Relaxed structures from a DFT study of Ag at the coincidence interface of Cu(111) with bcc Ta(110)

They can include metastable forms and reference structures, such as a clean host or a free molecule. Learned potentials proposed many of the starting structures, and made any amorphous part.

A slab (AgCu97Ta40), relaxed in r2SCAN with the first 24 atoms held:
138
Lattice="7.5846 4.379 0 -2.5282 8.7579 0 0 0 34.55" pbc="T T F"
Ta 2.571 2.145 13.294
Ta 0.338 3.872 13.345
Ta 3.619 4.77 13.299
Ta 6.896 5.652 13.312
Ta 4.634 7.392 13.348
Ta -0.975 8.268 13.334
Ta 3.338 11.817 13.331
Ta 1.357 6.507 13.406
Ta 2.33 9.189 13.396
Ta 5.619 10.016 13.38
Cu 1.108 2.26 15.534
Cu 3.913 2.434 15.518
Cu 2.27 4.449 15.52
Cu 5.094 4.63 15.534
Cu 7.554 4.444 15.601
Cu 3.554 6.615 15.607
Cu 6.22 6.824 15.617
Cu 0.084 9.008 15.596
Cu -1.296 6.775 15.698
Cu 4.904 8.844 15.705
Cu 3.815 10.988 15.722
Cu -0.196 4.642 15.753
Cu 1.112 6.769 15.916
Cu 2.482 8.844 15.901
Ta 0.951 1.711 6.494
Ta 4.236 2.576 6.497
Ta 1.959 4.341 6.498
Ta 5.245 5.206 6.495
Ta -0.32 6.086 6.51
Ta 2.972 6.966 6.509
Ta 6.254 7.838 6.503
Ta 0.695 8.709 6.507
Ta 3.988 9.589 6.51
Ta 5 12.217 6.502
Ta 2.593 2.144 8.711
Ta 0.313 3.9 8.725
Ta 3.602 4.774 8.712
Ta 6.89 5.649 8.711
Ta 1.326 6.525 8.743
Ta 4.612 7.402 8.733
Ta -0.944 8.272 8.731
Ta 2.342 9.149 8.742
Ta 5.627 10.026 8.744
Ta 3.355 11.776 8.721
Ta 0.956 1.706 11.03
Ta 4.231 2.578 11.037
Ta 1.962 4.342 11.04
Ta 5.24 5.212 11.033
Ta -0.312 6.076 11.094
Ta 2.966 6.973 11.076
Ta 6.252 7.835 11.064
Ta 0.702 8.704 11.075
Ta 3.982 9.598 11.086
Ta 5.002 12.217 11.054
Cu 3.726 3.845 17.624
Cu -0.077 1.616 17.683
Cu 2.477 1.671 17.659
Cu 1.169 3.8 17.704
Cu 6.256 3.814 17.701
Cu 4.982 6.001 17.691
Cu -1.31 8.22 17.735
Cu 2.442 5.965 17.79
Cu 3.728 8.139 17.84
Cu 6.231 8.174 17.794
Cu 2.458 10.407 17.785
Cu 5.001 10.359 17.796
Cu -0.106 5.996 17.876
Cu 1.171 8.217 17.88
Cu 1.206 0.917 19.778
Cu -0.061 3.081 19.81
Cu 2.472 3.104 19.762
Cu 4.988 3.108 19.792
Cu 3.734 5.273 19.797
Cu 6.262 5.283 19.781
Cu 1.183 9.681 19.842
Cu 3.71 9.65 19.846
Cu 4.984 11.853 19.805
Cu -1.353 5.257 19.878
Cu 1.19 5.26 19.853
Cu 2.445 7.449 19.873
Cu 4.987 7.445 19.852
Cu -0.093 7.469 19.877
Cu 1.205 2.373 21.863
Cu 3.725 2.38 21.871
Cu -0.075 4.546 21.913
Cu 2.463 4.552 21.881
Cu 4.995 4.561 21.865
Cu 7.522 4.563 21.861
Cu -1.349 6.739 21.91
Cu 1.179 6.734 21.92
Cu 3.717 6.733 21.902
Cu 6.258 6.742 21.888
Cu -0.077 8.942 21.893
Cu 2.446 8.931 21.903
Cu 4.973 8.922 21.914
Cu 3.72 11.126 21.878
Cu -0.063 1.635 23.941
Cu 2.461 1.638 23.943
Cu 3.726 3.824 23.942
Cu 6.254 3.823 23.933
Cu 4.987 6.009 23.948
Cu 2.455 10.391 23.945
Cu 1.195 3.82 23.963
Cu -0.08 6.003 23.981
Cu 2.451 6.003 23.964
Cu -1.337 8.201 23.95
Cu 1.184 8.198 23.963
Cu 3.713 8.192 23.962
Cu 6.247 8.195 23.974
Cu 4.979 10.384 23.963
Cu 1.194 0.903 26
Cu -0.071 3.092 26.031
Cu 2.458 3.096 26.011
Cu 4.983 3.095 25.996
Cu -1.343 5.281 26.044
Cu 1.19 5.282 26.04
Cu 3.724 5.286 26.006
Cu 6.25 5.283 25.993
Cu -0.077 7.469 26.022
Cu 2.452 7.474 26.014
Cu 4.982 7.474 26.019
Cu 1.187 9.664 26.006
Cu 3.711 9.664 26.008
Cu 4.978 11.854 26.001
Cu 4.991 4.543 28.045
Cu 7.505 4.563 28.044
Cu 3.711 11.132 28.049
Cu 1.224 2.319 28.054
Cu 3.729 2.362 28.05
Cu 2.515 4.552 28.059
Cu 3.714 6.744 28.058
Cu 6.213 6.697 28.055
Cu -1.371 6.8 28.063
Cu 1.217 6.797 28.068
Cu -0.069 8.935 28.056
Cu 4.917 8.937 28.064
Cu 2.444 8.95 28.057
Ag -0.077 4.556 28.365

A slab (AgCu98Ta40), relaxed in r2SCAN with the first 24 atoms held:
139
Lattice="7.5846 4.379 0 -2.5282 8.7579 0 0 0 34.55" pbc="T T F"
Ta 2.571 2.145 13.294
Ta 0.338 3.872 13.345
Ta 3.619 4.77 13.299
Ta 6.896 5.652 13.312
Ta 4.634 7.392 13.348
Ta -0.975 8.268 13.334
Ta 3.338 11.817 13.331
Ta 1.357 6.507 13.406
Ta 2.33 9.189 13.396
Ta 5.619 10.016 13.38
Cu 1.108 2.26 15.534
Cu 3.913 2.434 15.518
Cu 2.27 4.449 15.52
Cu 5.094 4.63 15.534
Cu 7.554 4.444 15.601
Cu 3.554 6.615 15.607
Cu 6.22 6.824 15.617
Cu 0.084 9.008 15.596
Cu -1.296 6.775 15.698
Cu 4.904 8.844 15.705
Cu 3.815 10.988 15.722
Cu -0.196 4.642 15.753
Cu 1.112 6.769 15.916
Cu 2.482 8.844 15.901
Ag 5.626 10.026 4.373
Ta 0.922 1.701 6.487
Ta 4.233 2.582 6.495
Ta 1.962 4.336 6.496
Ta 5.273 5.218 6.488
Ta -0.237 6.109 6.499
Ta 2.96 6.954 6.498
Ta 6.241 7.873 6.462
Ta 0.707 8.722 6.496
Ta 3.905 9.567 6.5
Ta 5.012 12.182 6.46
Ta 2.583 2.143 8.707
Ta 0.307 3.902 8.718
Ta 3.611 4.775 8.708
Ta 6.89 5.65 8.708
Ta 4.612 7.406 8.723
Ta -0.944 8.268 8.721
Ta 5.626 10.027 8.724
Ta 3.36 11.775 8.714
Ta 1.346 6.527 8.777
Ta 2.322 9.148 8.775
Ta 0.951 1.706 11.026
Ta 4.233 2.581 11.036
Ta 1.961 4.34 11.039
Ta 5.245 5.212 11.029
Ta -0.313 6.074 11.094
Ta 2.971 6.974 11.077
Ta 6.251 7.839 11.06
Ta 0.697 8.704 11.075
Ta 3.983 9.6 11.087
Ta 5.003 12.214 11.051
Cu 3.727 3.844 17.624
Cu -0.076 1.615 17.683
Cu 2.478 1.67 17.659
Cu 1.17 3.799 17.703
Cu 6.256 3.813 17.702
Cu 4.982 6.001 17.691
Cu -1.309 8.219 17.736
Cu 2.443 5.965 17.79
Cu 3.729 8.14 17.84
Cu 6.232 8.173 17.793
Cu 2.458 10.407 17.786
Cu 5.001 10.359 17.796
Cu -0.106 5.995 17.875
Cu 1.172 8.217 17.881
Cu 1.207 0.914 19.777
Cu -0.06 3.08 19.808
Cu 2.474 3.102 19.762
Cu 4.988 3.107 19.794
Cu 3.736 5.273 19.797
Cu 6.262 5.281 19.781
Cu 1.183 9.68 19.843
Cu 3.709 9.65 19.846
Cu 4.984 11.851 19.805
Cu -1.353 5.257 19.877
Cu 1.192 5.259 19.85
Cu 2.447 7.449 19.873
Cu 4.989 7.444 19.851
Cu -0.092 7.467 19.876
Cu 1.207 2.369 21.861
Cu 3.725 2.378 21.875
Cu -0.073 4.544 21.906
Cu 2.466 4.552 21.878
Cu 4.996 4.56 21.868
Cu 7.522 4.559 21.862
Cu -1.35 6.739 21.907
Cu 1.183 6.734 21.916
Cu 3.72 6.733 21.902
Cu 6.259 6.739 21.885
Cu -0.077 8.939 21.895
Cu 2.447 8.931 21.906
Cu 4.972 8.922 21.912
Cu 3.718 11.126 21.88
Cu -0.062 1.63 23.939
Cu 2.462 1.635 23.946
Cu 1.198 3.817 23.949
Cu 3.728 3.823 23.945
Cu 6.255 3.822 23.94
Cu -0.079 6.004 23.968
Cu 2.456 6.003 23.96
Cu 4.99 6.006 23.952
Cu -1.337 8.199 23.954
Cu 1.186 8.196 23.965
Cu 3.714 8.192 23.966
Cu 6.247 8.193 23.962
Cu 2.456 10.39 23.952
Cu 4.977 10.384 23.962
Cu 1.194 0.904 26.007
Cu -0.07 3.091 26.009
Cu 2.46 3.094 26.008
Cu 4.987 3.094 26.006
Cu -1.342 5.278 26.021
Cu 1.19 5.279 26.016
Cu 3.722 5.282 26.013
Cu 6.253 5.282 26.005
Cu -0.077 7.47 26.02
Cu 2.451 7.468 26.02
Cu 4.981 7.469 26.017
Cu 1.191 9.661 26.013
Cu 3.715 9.659 26.017
Cu 4.982 11.85 26.011
Cu 1.193 2.366 28.049
Cu 4.985 4.555 28.049
Cu 7.513 4.555 28.05
Cu 3.72 2.366 28.051
Cu -0.075 4.553 28.057
Cu 2.456 4.554 28.053
Cu -1.339 6.744 28.059
Cu 1.188 6.743 28.061
Cu 3.718 6.743 28.058
Cu 6.248 6.744 28.052
Cu -0.074 8.934 28.056
Cu 2.453 8.933 28.059
Cu 4.98 8.932 28.06
Cu 3.719 11.123 28.054

A slab (AgCu98Ta40), relaxed in r2SCAN with the first 24 atoms held:
139
Lattice="7.5846 4.379 0 -2.5282 8.7579 0 0 0 34.55" pbc="T T F"
Ta 2.571 2.145 13.294
Ta 0.338 3.872 13.345
Ta 3.619 4.77 13.299
Ta 6.896 5.652 13.312
Ta 4.634 7.392 13.348
Ta -0.975 8.268 13.334
Ta 3.338 11.817 13.331
Ta 1.357 6.507 13.406
Ta 2.33 9.189 13.396
Ta 5.619 10.016 13.38
Cu 1.108 2.26 15.534
Cu 3.913 2.434 15.518
Cu 2.27 4.449 15.52
Cu 5.094 4.63 15.534
Cu 7.554 4.444 15.601
Cu 3.554 6.615 15.607
Cu 6.22 6.824 15.617
Cu 0.084 9.008 15.596
Cu -1.296 6.775 15.698
Cu 4.904 8.844 15.705
Cu 3.815 10.988 15.722
Cu -0.196 4.642 15.753
Cu 1.112 6.769 15.916
Cu 2.482 8.844 15.901
Ta 0.951 1.71 6.494
Ta 4.236 2.574 6.497
Ta 1.959 4.34 6.499
Ta 5.246 5.205 6.495
Ta -0.32 6.084 6.51
Ta 2.973 6.965 6.509
Ta 6.254 7.836 6.503
Ta 0.695 8.707 6.507
Ta 3.989 9.588 6.511
Ta 5 12.216 6.502
Ta 2.593 2.143 8.711
Ta 0.313 3.899 8.725
Ta 3.602 4.773 8.712
Ta 6.891 5.648 8.712
Ta 1.326 6.524 8.744
Ta 4.612 7.401 8.733
Ta -0.944 8.271 8.732
Ta 2.342 9.148 8.742
Ta 5.627 10.025 8.744
Ta 3.355 11.775 8.721
Ta 0.956 1.706 11.03
Ta 4.232 2.578 11.037
Ta 1.962 4.342 11.04
Ta 5.24 5.212 11.033
Ta -0.312 6.076 11.094
Ta 2.966 6.973 11.076
Ta 6.252 7.835 11.064
Ta 0.702 8.704 11.075
Ta 3.981 9.597 11.086
Ta 5.002 12.217 11.054
Cu 3.727 3.845 17.623
Cu -0.076 1.616 17.682
Cu 2.478 1.67 17.659
Cu 1.169 3.8 17.703
Cu 6.258 3.814 17.702
Cu 4.983 6.003 17.691
Cu -1.31 8.219 17.736
Cu 2.442 5.965 17.79
Cu 3.729 8.14 17.84
Cu 6.231 8.175 17.794
Cu 2.458 10.406 17.787
Cu 5.001 10.36 17.798
Cu -0.107 5.995 17.876
Cu 1.17 8.216 17.88
Cu 1.208 0.915 19.777
Cu -0.059 3.082 19.807
Cu 2.474 3.103 19.759
Cu 4.99 3.108 19.79
Cu 3.737 5.275 19.794
Cu 6.265 5.283 19.78
Cu 3.711 9.649 19.849
Cu 1.184 9.678 19.844
Cu 4.986 11.852 19.809
Cu -1.354 5.259 19.882
Cu 1.19 5.261 19.852
Cu 2.447 7.449 19.872
Cu 4.991 7.447 19.854
Cu -0.093 7.468 19.878
Cu 1.208 2.37 21.86
Cu 3.727 2.378 21.867
Cu -0.075 4.546 21.909
Cu 2.467 4.554 21.871
Cu 5 4.563 21.861
Cu 7.526 4.563 21.863
Cu -1.35 6.741 21.918
Cu 1.181 6.737 21.919
Cu 3.721 6.737 21.903
Cu 6.264 6.742 21.887
Cu -0.075 8.937 21.899
Cu 2.448 8.928 21.909
Cu 4.973 8.923 21.923
Cu 3.72 11.127 21.879
Cu -0.058 1.634 23.948
Cu 2.465 1.634 23.94
Cu 1.2 3.819 23.943
Cu 3.731 3.825 23.927
Cu 6.258 3.827 23.933
Cu 4.994 6.011 23.946
Cu 2.458 10.389 23.947
Cu -0.078 6.004 23.975
Cu 2.456 6.006 23.954
Cu -1.337 8.203 23.966
Cu 1.189 8.197 23.976
Cu 3.715 8.193 23.98
Cu 6.249 8.193 23.975
Cu 4.975 10.389 23.972
Cu 1.203 0.914 26.018
Cu -0.059 3.096 26.02
Cu 2.467 3.098 25.991
Cu 4.988 3.098 25.988
Cu -1.344 5.281 26.028
Cu 1.196 5.279 26.018
Cu 3.725 5.282 25.995
Cu 6.254 5.286 26.006
Cu -0.078 7.47 26.026
Cu 2.456 7.461 26.034
Cu 4.982 7.465 26.032
Cu 1.195 9.666 26.017
Cu 3.712 9.666 26.031
Cu 4.976 11.856 26.024
Cu 3.725 2.342 28.043
Cu 2.438 4.57 28.045
Cu 5.016 4.573 28.035
Cu 1.206 2.375 28.071
Cu -0.08 4.561 28.062
Cu 7.526 4.565 28.057
Cu -1.344 6.747 28.068
Cu 1.184 6.747 28.068
Cu 3.723 6.735 28.084
Cu 6.261 6.755 28.06
Cu -0.071 8.929 28.063
Cu 2.458 8.924 28.068
Cu 4.979 8.935 28.07
Cu 3.713 11.131 28.079
Ag 3.745 3.835 30.112

A slab (AgCu97Ta40), relaxed in r2SCAN with the first 24 atoms held:
138
Lattice="7.5846 4.379 0 -2.5282 8.7579 0 0 0 34.55" pbc="T T F"
Ta 2.571 2.145 13.294
Ta 0.338 3.872 13.345
Ta 3.619 4.77 13.299
Ta 6.896 5.652 13.312
Ta 4.634 7.392 13.348
Ta -0.975 8.268 13.334
Ta 3.338 11.817 13.331
Ta 1.357 6.507 13.406
Ta 2.33 9.189 13.396
Ta 5.619 10.016 13.38
Cu 1.108 2.26 15.534
Cu 3.913 2.434 15.518
Cu 2.27 4.449 15.52
Cu 5.094 4.63 15.534
Cu 7.554 4.444 15.601
Cu 3.554 6.615 15.607
Cu 6.22 6.824 15.617
Cu 0.084 9.008 15.596
Cu -1.296 6.775 15.698
Cu 4.904 8.844 15.705
Cu 3.815 10.988 15.722
Cu -0.196 4.642 15.753
Cu 1.112 6.769 15.916
Cu 2.482 8.844 15.901
Ta 0.95 1.713 6.494
Ta 4.235 2.578 6.497
Ta 1.959 4.343 6.498
Ta 5.244 5.208 6.495
Ta -0.32 6.088 6.51
Ta 2.972 6.968 6.509
Ta 6.254 7.84 6.503
Ta 0.694 8.71 6.507
Ta 3.988 9.591 6.51
Ta 4.999 12.218 6.502
Ta 2.593 2.145 8.711
Ta 0.312 3.902 8.725
Ta 3.601 4.775 8.712
Ta 6.89 5.651 8.712
Ta 1.326 6.527 8.743
Ta 4.611 7.403 8.733
Ta -0.944 8.274 8.731
Ta 2.342 9.151 8.742
Ta 5.626 10.028 8.744
Ta 3.354 11.777 8.721
Ta 0.956 1.707 11.03
Ta 4.231 2.579 11.037
Ta 1.962 4.343 11.04
Ta 5.24 5.213 11.033
Ta -0.312 6.077 11.094
Ta 2.966 6.974 11.076
Ta 6.252 7.836 11.064
Ta 0.702 8.705 11.075
Ta 3.981 9.598 11.086
Ta 5.002 12.218 11.054
Cu 3.725 3.844 17.623
Cu -0.078 1.616 17.686
Cu 2.476 1.67 17.66
Cu 1.168 3.8 17.705
Cu 6.255 3.815 17.703
Cu 4.982 6.001 17.692
Cu -1.31 8.22 17.736
Cu 2.442 5.965 17.79
Cu 3.728 8.139 17.839
Cu 6.231 8.174 17.793
Cu 2.457 10.408 17.784
Cu 5.001 10.36 17.795
Cu -0.107 5.996 17.875
Cu 1.171 8.217 17.879
Cu 1.204 0.915 19.782
Cu -0.064 3.081 19.813
Cu 2.468 3.103 19.761
Cu 4.986 3.108 19.791
Cu 3.733 5.27 19.797
Cu 6.26 5.281 19.787
Cu 4.988 7.444 19.85
Cu 1.181 9.681 19.84
Cu 3.708 9.651 19.843
Cu 4.984 11.854 19.805
Cu -1.354 5.259 19.876
Cu 1.188 5.261 19.854
Cu 2.446 7.449 19.87
Cu -0.09 7.471 19.876
Cu 1.198 2.37 21.866
Cu 3.715 2.381 21.865
Cu -0.079 4.547 21.913
Cu 2.459 4.55 21.88
Cu 4.994 4.555 21.874
Cu 7.519 4.559 21.871
Cu -1.344 6.746 21.902
Cu 1.183 6.738 21.921
Cu 3.719 6.723 21.895
Cu 6.254 6.74 21.894
Cu -0.076 8.943 21.899
Cu 2.445 8.93 21.899
Cu 4.972 8.921 21.907
Cu 3.717 11.128 21.874
Cu 3.717 3.826 23.948
Cu 3.712 8.159 23.935
Cu 2.426 10.406 23.919
Cu 5.002 10.4 23.931
Cu -0.071 1.63 23.95
Cu 2.449 1.641 23.951
Cu 1.188 3.816 23.956
Cu 6.252 3.815 23.955
Cu -0.074 6.009 23.976
Cu 2.45 5.996 23.963
Cu 4.989 5.996 23.959
Cu -1.333 8.207 23.962
Cu 1.188 8.202 23.978
Cu 6.239 8.195 23.978
Cu 1.183 0.916 26.025
Cu -0.066 3.087 26.028
Cu 2.452 3.1 26.02
Cu 4.956 3.146 26.029
Cu -1.29 5.274 26.048
Cu 1.191 5.268 26.032
Cu 3.713 5.288 26.026
Cu 6.255 5.283 26.026
Cu 2.415 7.424 26.043
Cu 5.008 7.424 26.042
Cu -0.084 7.469 26.038
Cu 1.129 9.663 26.036
Cu 5.004 11.897 26.038
Ag 3.709 9.66 26.062
Cu 1.199 2.369 28.071
Cu 3.721 2.367 28.073
Cu -0.066 4.546 28.093
Cu 2.459 4.557 28.071
Cu 4.979 4.574 28.08
Cu 7.511 4.567 28.087
Cu -1.352 6.739 28.088
Cu 1.173 6.733 28.092
Cu 6.256 6.743 28.088
Cu 3.712 6.755 28.083
Cu -0.091 8.929 28.087
Cu 2.408 8.913 28.172
Cu 5.013 8.914 28.174
Cu 3.712 11.17 28.167

A slab (Cu98Ta40), relaxed in r2SCAN with the first 24 atoms held:
138
Lattice="7.5846 4.379 0 -2.5282 8.7579 0 0 0 34.55" pbc="T T F"
Ta 2.571 2.145 13.294
Ta 0.338 3.872 13.345
Ta 3.619 4.77 13.299
Ta 6.896 5.652 13.312
Ta 4.634 7.392 13.348
Ta -0.975 8.268 13.334
Ta 3.338 11.817 13.331
Ta 1.357 6.507 13.406
Ta 2.33 9.189 13.396
Ta 5.619 10.016 13.38
Cu 1.108 2.26 15.534
Cu 3.913 2.434 15.518
Cu 2.27 4.449 15.52
Cu 5.094 4.63 15.534
Cu 7.554 4.444 15.601
Cu 3.554 6.615 15.607
Cu 6.22 6.824 15.617
Cu 0.084 9.008 15.596
Cu -1.296 6.775 15.698
Cu 4.904 8.844 15.705
Cu 3.815 10.988 15.722
Cu -0.196 4.642 15.753
Cu 1.112 6.769 15.916
Cu 2.482 8.844 15.901
Ta 0.951 1.712 6.494
Ta 4.235 2.576 6.498
Ta 1.959 4.342 6.498
Ta 5.245 5.206 6.495
Ta -0.32 6.087 6.51
Ta 2.972 6.966 6.508
Ta 6.254 7.838 6.503
Ta 0.695 8.709 6.507
Ta 3.988 9.589 6.51
Ta 5 12.217 6.502
Ta 2.593 2.144 8.711
Ta 0.313 3.901 8.725
Ta 3.602 4.774 8.712
Ta 6.89 5.65 8.712
Ta 1.326 6.526 8.743
Ta 4.612 7.402 8.733
Ta -0.944 8.273 8.731
Ta 2.342 9.149 8.741
Ta 5.626 10.027 8.745
Ta 3.355 11.776 8.721
Ta 0.956 1.706 11.03
Ta 4.231 2.579 11.037
Ta 1.962 4.342 11.04
Ta 5.24 5.212 11.033
Ta -0.312 6.076 11.094
Ta 2.966 6.973 11.077
Ta 6.252 7.836 11.064
Ta 0.702 8.704 11.076
Ta 3.981 9.598 11.086
Ta 5.002 12.217 11.054
Cu 3.726 3.844 17.624
Cu -0.077 1.615 17.683
Cu 2.477 1.67 17.659
Cu 1.169 3.799 17.703
Cu 6.256 3.814 17.702
Cu 4.982 6.001 17.691
Cu -1.31 8.219 17.736
Cu 2.443 5.965 17.789
Cu 3.728 8.14 17.84
Cu 6.231 8.173 17.793
Cu 2.457 10.407 17.786
Cu 5.001 10.359 17.796
Cu -0.106 5.995 17.875
Cu 1.171 8.217 17.88
Cu 1.206 0.915 19.777
Cu -0.061 3.08 19.808
Cu 2.473 3.103 19.762
Cu 4.987 3.108 19.793
Cu 1.191 5.26 19.85
Cu 3.735 5.273 19.797
Cu 6.262 5.281 19.781
Cu 1.183 9.68 19.843
Cu 3.709 9.65 19.846
Cu 4.983 11.851 19.805
Cu -1.354 5.257 19.876
Cu 2.446 7.449 19.873
Cu 4.988 7.444 19.851
Cu -0.092 7.468 19.876
Cu 1.206 2.369 21.861
Cu 3.724 2.378 21.874
Cu -0.074 4.544 21.905
Cu 2.466 4.552 21.877
Cu 4.995 4.56 21.868
Cu 7.521 4.559 21.862
Cu -1.351 6.739 21.907
Cu 1.182 6.734 21.916
Cu 3.72 6.733 21.902
Cu 6.258 6.739 21.885
Cu -0.078 8.94 21.894
Cu 2.446 8.931 21.906
Cu 4.971 8.922 21.911
Cu 3.717 11.126 21.88
Cu -0.063 1.631 23.939
Cu 2.46 1.635 23.946
Cu 1.197 3.817 23.949
Cu 3.727 3.823 23.945
Cu 6.254 3.822 23.94
Cu -0.08 6.004 23.968
Cu 2.454 6.003 23.96
Cu 4.989 6.007 23.952
Cu -1.339 8.199 23.954
Cu 1.185 8.196 23.965
Cu 3.713 8.192 23.965
Cu 6.246 8.193 23.962
Cu 2.454 10.39 23.952
Cu 4.976 10.385 23.962
Cu 1.193 0.904 26.006
Cu -0.071 3.091 26.008
Cu 2.459 3.094 26.007
Cu 4.986 3.094 26.006
Cu -1.343 5.279 26.02
Cu 1.188 5.28 26.016
Cu 3.72 5.282 26.012
Cu 6.252 5.282 26.004
Cu -0.078 7.47 26.019
Cu 2.45 7.468 26.02
Cu 4.98 7.469 26.017
Cu 1.19 9.662 26.013
Cu 3.714 9.659 26.017
Cu 4.981 11.85 26.011
Cu 1.192 2.366 28.048
Cu 4.984 4.556 28.048
Cu 7.512 4.556 28.049
Cu 3.719 2.367 28.05
Cu -0.076 4.554 28.056
Cu 2.455 4.555 28.052
Cu -1.341 6.744 28.059
Cu 1.187 6.743 28.06
Cu 3.717 6.743 28.058
Cu 6.247 6.744 28.051
Cu -0.075 8.934 28.055
Cu 2.452 8.934 28.059
Cu 4.979 8.933 28.059
Cu 3.717 11.124 28.053
